Relaxed structures: In0.6875Ga0.3125As0.8125P0.1875/In0.4375Al0.5625As0.5P0.5 on InP(001)

Each layer is strained to the substrate's lattice, and an alloy is one quasirandom cell.

A superlattice of the two layers (Al13As32Ga6In29P16), relaxed in r2SCAN:
96
Lattice="8.3226 0 0 0 8.3226 0 0 0 34.5726" pbc="T T T"
In 8.248 0.028 0.671
In 4.243 0.077 0.707
Ga 8.293 4.136 0.686
In 4.175 4.1 0.82
As 2.071 0.053 2.146
P 6.258 0.018 2.234
As 1.931 4.113 2.181
As 6.381 4.147 2.225
In 2.033 6.271 3.664
In 6.284 6.291 3.721
In 6.304 2.034 3.765
In 2.007 2.052 3.802
As 4.137 6.249 5.191
As 4.168 2.068 5.258
As 0.021 6.363 5.325
As 8.302 1.957 5.445
In 0.016 4.204 6.793
In 4.135 4.183 6.762
In 4.175 8.293 6.815
Ga 8.293 8.269 6.862
P 6.335 8.208 8.219
As 6.227 4.272 8.29
As 1.98 8.313 8.304
As 2.087 4.171 8.377
In 6.281 2.025 9.627
Ga 2.038 2.065 9.681
Ga 2.098 6.262 9.703
Ga 6.232 6.299 9.653
P 4.177 6.305 10.922
As 4.073 2.024 11.021
As 8.314 6.187 11.051
As 0.083 2.149 11.157
In 4.152 4.234 12.397
Ga 0.011 4.201 12.511
In 4.167 8.251 12.569
In 8.317 8.293 12.619
As 2.022 4.218 13.93
As 6.304 4.175 13.889
P 6.228 8.304 14.056
As 2.095 8.277 14.151
In 6.226 2.086 15.471
In 2.099 2.155 15.536
In 6.243 6.229 15.512
In 2.083 6.169 15.67
As 8.3 2.195 17.045
As 4.186 2.102 17.113
As 8.266 6.122 17.152
As 4.221 6.21 17.183
Al 4.191 0.017 18.45
In 8.295 0.034 18.507
Al 4.237 4.129 18.516
Al 8.24 4.116 18.547
As 2.094 4.144 19.77
As 2.204 0.005 19.859
P 6.22 4.044 19.877
As 6.117 0.105 19.955
Al 6.199 2.142 21.339
In 6.213 6.175 21.317
In 2.148 2.102 21.397
In 2.118 6.211 21.366
P 8.206 2.096 22.615
P 8.311 6.226 22.734
P 4.306 2.108 22.826
As 4.184 6.224 22.973
In 8.241 0.034 24.104
Al 4.25 0.093 24.168
Al 4.201 4.073 24.205
In 8.283 4.124 24.154
As 2.165 0.126 25.483
P 2.181 4.034 25.465
P 6.155 0.02 25.602
P 6.137 4.146 25.585
Al 6.188 6.232 26.811
Al 2.081 2.144 26.88
Al 6.237 2.098 26.85
In 2.15 6.188 26.853
P 8.307 2.193 28.069
As 4.175 2.082 28.247
As 8.206 6.136 28.181
As 4.299 6.242 28.372
In 8.287 0.08 29.515
Al 8.239 4.074 29.534
Al 4.247 4.118 29.642
Al 4.206 0.04 29.656
As 2.053 4.141 30.806
P 6.274 4.02 30.935
As 2.137 0.01 30.96
As 6.196 0.125 31.09
In 6.294 6.145 32.378
In 2.014 6.185 32.427
In 2.073 2.131 32.471
Al 6.255 2.175 32.457
P 4.278 2.137 33.787
P 8.212 2.199 33.845
P 8.299 6.129 33.94
As 4.171 6.208 33.877
